Relaxed structures: Fm-3m NaCl(100) on I-42m Cu2HgGeS4(001)

2 cells of NaCl(100) on 1 of Cu2HgGeS4(001), with [010] along [100]; the film is strained by −1.1% and −1.1% in the plane and +0.7% along its normal. The learned potential PET-MAD placed the film on the substrate, for up to three pairs of terminations. DFT then relaxed up to 6 Å on each side of the interface, with the rest of the substrate held and the rest of the film rigid, and the same atoms of each slab alone.

The interface (14 Cl, 10 Cu, 5 Ge, 5 Hg, 14 Na and 20 S atoms), relaxed in r2SCAN+rVV10:
68
Lattice="5.4911 0 0 0 5.4911 0 0 0 57.6" pbc="T T F"
Cu 0.001 2.759 7.06
S 3.838 1.435 7.191
S 1.667 4.066 7.191
Hg 5.489 0 8.526
Ge 2.746 2.746 8.655
S 1.494 1.497 10.048
S 4.003 3.991 10.049
Cu 0.002 2.743 11.235
Cu 2.748 5.487 11.223
S 4.255 1.236 12.424
S 1.236 4.255 12.424
Ge 0 0 13.839
Hg 2.746 2.746 13.839
S 1.236 1.236 15.254
S 4.255 4.255 15.254
Cu 2.746 0 16.449
Cu 0 2.746 16.449
S 3.981 1.51 17.644
S 1.51 3.981 17.644
Hg 0 0 19.059
Ge 2.746 2.746 19.059
S 1.51 1.51 20.474
S 3.981 3.981 20.474
Cu 2.746 0 21.669
Cu 0 2.746 21.669
S 4.255 1.236 22.864
S 1.236 4.255 22.864
Ge 0 0 24.279
Hg 2.746 2.746 24.279
S 1.236 1.236 25.694
S 4.255 4.255 25.694
Cu 0.005 2.75 26.879
Cu 2.739 5.484 26.886
S 3.977 1.518 28.055
S 1.486 3.994 28.091
Hg 5.465 0.036 29.52
Ge 2.739 2.751 29.475
S 1.689 1.373 30.903
S 3.933 4.018 30.888
Cu 5.397 2.489 31.354
Cl 4.492 1.583 33.653
Na 1.757 1.555 33.781
Cl 1.581 4.304 33.793
Na 4.321 4.346 33.768
Na 4.438 1.587 36.519
Na 1.64 4.32 36.528
Cl 1.688 1.575 36.555
Cl 4.387 4.332 36.55
Na 1.665 1.583 39.337
Cl 4.41 1.583 39.337
Cl 1.665 4.328 39.337
Na 4.41 4.328 39.337
Cl 1.665 1.583 42.131
Na 4.41 1.583 42.131
Na 1.665 4.328 42.131
Cl 4.41 4.328 42.131
Na 1.665 1.583 44.925
Cl 4.41 1.583 44.925
Cl 1.665 4.328 44.925
Na 4.41 4.328 44.925
Cl 1.669 1.584 47.705
Na 4.422 1.589 47.736
Na 1.677 4.335 47.736
Cl 4.415 4.33 47.705
Na 1.67 1.585 50.455
Na 4.415 4.331 50.455
Cl 4.415 1.583 50.565
Cl 1.67 4.329 50.565

The strained slab of Fm-3m NaCl(100) alone (14 Cl and 14 Na atoms), relaxed in r2SCAN+rVV10:
28
Lattice="5.4911 0 0 0 5.4911 0 0 0 30.24" pbc="T T F"
Cl 4.41 1.581 6.69
Cl 1.666 4.328 6.688
Na 1.665 1.587 6.797
Na 4.414 4.325 6.801
Cl 1.662 1.583 9.543
Na 4.409 1.58 9.508
Na 1.67 4.326 9.509
Cl 4.414 4.325 9.544
Na 1.66 1.585 12.323
Cl 4.405 1.585 12.323
Cl 1.66 4.33 12.323
Na 4.405 4.33 12.323
Cl 1.66 1.585 15.118
Na 4.405 1.585 15.118
Na 1.66 4.33 15.118
Cl 4.405 4.33 15.118
Na 1.66 1.585 17.912
Cl 4.405 1.585 17.912
Cl 1.66 4.33 17.912
Na 4.405 4.33 17.912
Cl 1.665 1.586 20.692
Na 4.417 1.591 20.722
Na 1.672 4.337 20.722
Cl 4.41 4.332 20.692
Na 1.665 1.587 23.442
Na 4.41 4.333 23.442
Cl 4.41 1.585 23.552
Cl 1.665 4.331 23.552
